Relaxed point defects in Zn2Sn2Sb3As (C2)

Each is one defect in a periodic cell, named by the atoms that it adds and removes. Nearby atoms may have rearranged, and its site needn't be the most stable one. Unless it was free, the lattice is the bulk crystal's, which may come from another functional.

Mn in place of one Sn atom (As6MnSb18Sn11Zn12, charge +3, atomic moments summing to 2.6 μB), loosely relaxed in r2SCAN+rVV10:
48
Lattice="4.1589 -9.2611 5.5254 4.1589 9.2611 5.5254 -5.4926 0 11.0453" pbc="T T T"
Sb 1.239 1.794 4.133
Sb 1.312 -4.565 4.325
Zn -0.68 0.057 4.702
Sb 4.141 -1.617 5.529
Sb 4.153 4.569 5.549
Sb 4.263 -7.678 5.664
Zn 2.122 3.033 6.292
Zn 2.141 -3.151 6.369
Sb 0.152 -1.429 6.696
Mn 4.653 -5.924 7.63
Sn 4.825 0.136 7.629
Sn 4.821 6.326 7.658
As 2.821 -4.465 8.316
As 2.801 1.755 8.263
As 2.816 7.95 8.306
Sn 0.802 0.143 8.923
Sn 0.82 6.326 8.944
Sn 0.749 -5.986 8.952
Sb -1.496 -4.491 9.826
Sb -1.451 1.613 9.812
Sb 5.502 -1.421 9.857
Zn 3.465 -3.075 10.204
Zn -3.471 -0.039 10.194
Zn 3.472 3.04 10.232
Sb 1.411 -1.618 11.048
Sb 1.387 -7.775 11.052
Sb 1.421 4.555 11.062
Zn -0.647 3.088 11.824
Zn -0.627 -3.099 11.85
Zn 6.356 0.026 11.883
Sb 4.289 -4.509 12.25
Sb -2.634 -1.418 12.261
Sb 4.268 1.618 12.294
Sn 2.053 -6.003 13.149
Sn 2.059 6.357 13.131
Sn 2.036 0.107 13.191
As 0.026 -4.401 13.808
As 0.029 1.764 13.791
As 0.003 7.909 13.79
Sn -1.987 6.261 14.438
Sn -1.931 -6.059 14.495
Sn -1.998 0.192 14.477
Sb 2.705 -1.511 15.405
Zn 0.69 3.069 15.741
Zn 0.699 -3.165 15.783
Zn 3.516 -0.03 17.389
Sb 1.363 -4.68 17.847
Sb 1.534 1.661 17.775

Mn in place of one Sn atom (As6MnSb18Sn11Zn12, charge +1, atomic moments summing to 2.6 μB), relaxed in r2SCAN+rVV10:
48
Lattice="4.1589 -9.2611 5.5254 4.1589 9.2611 5.5254 -5.4926 0 11.0453" pbc="T T T"
Sb 1.266 1.766 4.124
Sb 1.314 -4.566 4.33
Zn -0.671 0.055 4.692
Sb 4.14 4.556 5.533
Sb 4.266 -7.688 5.672
Zn 2.088 3.057 6.293
Zn 2.147 -3.113 6.365
Sb 0.139 -1.431 6.708
Mn 4.689 -5.904 7.633
Sn 4.811 0.158 7.632
Sn 4.83 6.317 7.643
As 2.826 -4.453 8.306
As 2.788 1.751 8.266
As 2.821 7.931 8.291
Sn 0.78 -6.001 8.928
Sn 0.78 0.166 8.937
Sn 0.79 6.334 8.931
Sb -1.468 -4.54 9.822
Sb 5.491 -1.442 9.847
Sb -1.467 1.622 9.828
Zn 3.44 -3.074 10.235
Zn -3.48 -0.023 10.239
Zn 3.448 3.064 10.245
Sb 1.401 -7.787 11.036
Sb 1.392 -1.605 11.054
Sb 1.411 4.565 11.054
Zn -0.634 -3.121 11.849
Zn -0.647 3.091 11.834
Zn 6.361 0.023 11.871
Sb 4.264 -4.542 12.253
Sb -2.62 -1.443 12.261
Sb 4.284 1.602 12.266
Sn 2.056 6.352 13.148
Sn 2.042 -6.02 13.152
Sn 2.045 0.141 13.182
As 0.025 -4.431 13.812
As 0.028 1.757 13.794
As 0.027 7.917 13.81
Sn -1.98 6.28 14.423
Sn -1.949 -6.064 14.515
Sn -2.003 0.193 14.469
Sb 2.72 -1.486 15.386
Zn 0.716 -3.149 15.782
Zn 0.684 3.077 15.756
Sb -1.328 -1.612 16.566
Zn 3.515 -0.017 17.397
Sb 1.392 -4.667 17.83
Sb 1.532 1.642 17.785

Mn in place of one Sn atom (As6MnSb18Sn11Zn12, charge -1, atomic moments summing to 3.8 μB), loosely relaxed in r2SCAN+rVV10:
48
Lattice="4.1589 -9.2611 5.5254 4.1589 9.2611 5.5254 -5.4926 0 11.0453" pbc="T T T"
Sb 1.307 1.762 4.146
Sb 1.321 -4.56 4.322
Zn -0.652 0.085 4.687
Sb 4.135 4.569 5.519
Sb 4.26 -7.682 5.659
Zn 2.099 3.017 6.296
Zn 2.091 -3.076 6.377
Sb 0.095 -1.41 6.706
Mn 4.68 -5.947 7.649
Sn 4.8 0.143 7.639
Sn 4.804 6.311 7.644
As 2.859 -4.41 8.258
As 2.787 1.75 8.289
As 2.81 7.938 8.296
Sn 0.825 -5.953 8.896
Sn 0.774 0.155 8.944
Sn 0.791 6.32 8.923
Sb -1.438 -4.54 9.81
Sb 5.484 -1.466 9.839
Sb -1.465 1.609 9.834
Zn 3.438 -3.082 10.215
Zn -3.516 -0.022 10.247
Zn 3.458 3.064 10.264
Sb 1.416 -7.754 11.009
Sb 1.411 -1.609 11.066
Sb 1.393 4.552 11.053
Zn 6.38 0.002 11.825
Zn -0.629 -3.104 11.858
Zn -0.685 3.098 11.864
Sb 4.266 -4.558 12.25
Sb -2.637 -1.462 12.27
Sb 4.309 1.6 12.277
Sn 2.048 6.347 13.143
Sn 2.037 -6.017 13.164
Sn 2.055 0.153 13.186
As 0.02 -4.432 13.824
As 0.029 1.75 13.805
As 0.032 7.929 13.798
Sn -1.981 6.296 14.398
Sn -1.954 -6.084 14.511
Sn -2.004 0.167 14.487
Sb 2.722 -1.495 15.376
Zn 0.725 -3.166 15.824
Zn 0.693 3.1 15.753
Sb -1.329 -1.629 16.568
Zn 3.536 0.009 17.372
Sb 1.515 1.638 17.783
Sb 1.385 -4.668 17.859

Mn in place of one Sn atom (As6MnSb18Sn11Zn12, charge -3, atomic moments summing to 3.8 μB), loosely relaxed in r2SCAN+rVV10:
48
Lattice="4.1589 -9.2611 5.5254 4.1589 9.2611 5.5254 -5.4926 0 11.0453" pbc="T T T"
Sb 1.251 1.714 4.198
Sb 1.355 -4.563 4.3
Zn -0.679 0.047 4.721
Sb 4.08 4.58 5.484
Sb 4.279 -7.709 5.701
Zn 2.09 3.014 6.3
Zn 2.132 -3.099 6.377
Sb 0.12 -1.446 6.732
Sn 4.786 6.297 7.623
Mn 4.677 -6.007 7.685
Sn 4.808 0.129 7.654
As 2.888 -4.44 8.267
As 2.816 1.764 8.29
As 2.799 7.931 8.288
Sn 0.805 -5.909 8.88
Sn 0.807 0.165 8.941
Sn 0.791 6.34 8.941
Sb 5.492 -1.492 9.838
Sb -1.408 1.624 9.843
Zn 3.432 -3.079 10.212
Zn -3.469 0.019 10.276
Zn 3.488 3.082 10.273
Sb 1.399 -7.734 10.99
Sb 1.4 -1.612 11.07
Sb 1.426 4.565 11.068
Zn -0.659 -3.113 11.84
Zn 6.386 0.004 11.8
Zn -0.69 3.181 11.853
Sb 4.268 -4.547 12.267
Sb -2.639 -1.462 12.305
Sb 4.299 1.588 12.278
Sn 2.048 -6.024 13.158
Sn 2.037 0.18 13.169
Sn 2.055 6.375 13.17
As 0.027 -4.437 13.794
As 0.006 1.769 13.782
As 0.083 7.995 13.814
Sn -1.965 6.296 14.289
Sn -1.921 -6.108 14.525
Sn -2.02 0.192 14.516
Sb 2.666 4.694 15.348
Sb 2.713 -1.469 15.359
Zn 0.752 -3.174 15.796
Zn 0.622 3.089 15.771
Sb -1.309 -1.63 16.567
Zn 3.552 0.031 17.369
Sb 1.279 -4.738 17.805
Sb 1.502 1.63 17.78

Mn in place of one Sn atom (As6MnSb18Sn11Zn12, charge -2, atomic moments summing to 4.4 μB), loosely relaxed in r2SCAN+rVV10:
48
Lattice="4.1589 -9.2611 5.5254 4.1589 9.2611 5.5254 -5.4926 0 11.0453" pbc="T T T"
Sb 1.279 1.716 4.174
Sb 1.341 -4.561 4.302
Zn -0.661 0.06 4.704
Sb 4.101 4.579 5.513
Zn 2.082 3.007 6.295
Zn 2.102 -3.087 6.376
Sb 0.091 -1.437 6.722
Sn 4.796 0.132 7.643
Sn 4.804 6.319 7.634
Mn 4.701 -5.948 7.67
As 2.824 -4.444 8.268
As 2.8 1.752 8.293
As 2.807 7.937 8.283
Sn 0.796 -5.95 8.921
Sn 0.779 0.164 8.934
Sn 0.799 6.333 8.92
Sb -1.472 -4.558 9.825
Sb 5.481 -1.481 9.84
Sb -1.439 1.621 9.839
Zn 3.42 -3.089 10.203
Zn -3.497 0.001 10.256
Zn 3.485 3.073 10.268
Sb 1.406 -7.766 11.021
Sb 1.431 4.558 11.04
Sb 1.412 -1.599 11.062
Zn -0.629 -3.103 11.85
Zn 6.383 0.02 11.808
Zn -0.658 3.148 11.855
Sb 4.261 -4.556 12.252
Sb -2.629 -1.461 12.277
Sb 4.306 1.607 12.29
Sn 2.041 -6.019 13.162
Sn 2.051 0.178 13.174
Sn 2.045 6.343 13.156
As 0.028 -4.431 13.817
As 0.019 1.758 13.799
As 0.041 7.936 13.813
Sn -1.98 6.304 14.37
Sn -1.938 -6.087 14.503
Sn -2.009 0.177 14.497
Sb 2.726 -1.48 15.351
Zn 0.756 -3.16 15.816
Zn 0.649 3.096 15.77
Sb -1.318 -1.638 16.564
Sb -1.234 -7.692 16.698
Zn 3.536 0.006 17.373
Sb 1.39 -4.664 17.846
Sb 1.504 1.625 17.785

Mn in place of one Sn atom (As6MnSb18Sn11Zn12, atomic moments summing to 3.2 μB), loosely relaxed in r2SCAN+rVV10:
48
Lattice="4.1589 -9.2611 5.5254 4.1589 9.2611 5.5254 -5.4926 0 11.0453" pbc="T T T"
Sb 1.302 1.815 4.147
Sb 1.317 -4.568 4.326
Zn -0.651 0.089 4.685
Sb 4.149 -1.605 5.52
Sb 4.148 4.549 5.534
Sb 4.238 -7.632 5.658
Zn 2.102 3.027 6.318
Zn 2.133 -3.117 6.37
Sb 0.137 -1.418 6.708
Mn 4.693 -5.919 7.638
Sn 4.795 0.153 7.64
Sn 4.811 6.308 7.647
As 2.829 -4.476 8.288
As 2.786 1.757 8.301
As 2.826 7.948 8.288
Sn 0.781 -5.999 8.921
Sn 0.781 0.153 8.947
Sn 0.802 6.337 8.931
Sb -1.456 -4.534 9.814
Sb 5.484 -1.462 9.836
Sb -1.473 1.611 9.83
Zn 3.46 -3.102 10.207
Zn -3.527 -0.006 10.248
Zn 3.454 3.063 10.274
Sb 1.413 -7.776 11.033
Sb 1.407 -1.627 11.05
Sb 1.413 4.571 11.057
Zn 6.379 0.016 11.825
Zn -0.652 3.102 11.83
Zn -0.633 -3.106 11.854
Sb 4.271 -4.545 12.264
Sb -2.642 -1.445 12.264
Sb 4.295 1.589 12.278
Sn 2.059 6.364 13.147
Sn 2.041 -6.014 13.163
Sn 2.05 0.123 13.179
As 0.018 -4.426 13.819
As 0.038 1.755 13.778
As 0.022 7.924 13.808
Sn -1.98 6.274 14.423
Sn -1.961 -6.07 14.481
Sn -2.002 0.199 14.462
Sb 2.72 -1.503 15.385
Zn 0.693 3.079 15.74
Zn 0.699 -3.159 15.81
Zn 3.526 -0.008 17.383
Sb 1.517 1.63 17.774
Sb 1.385 -4.685 17.861
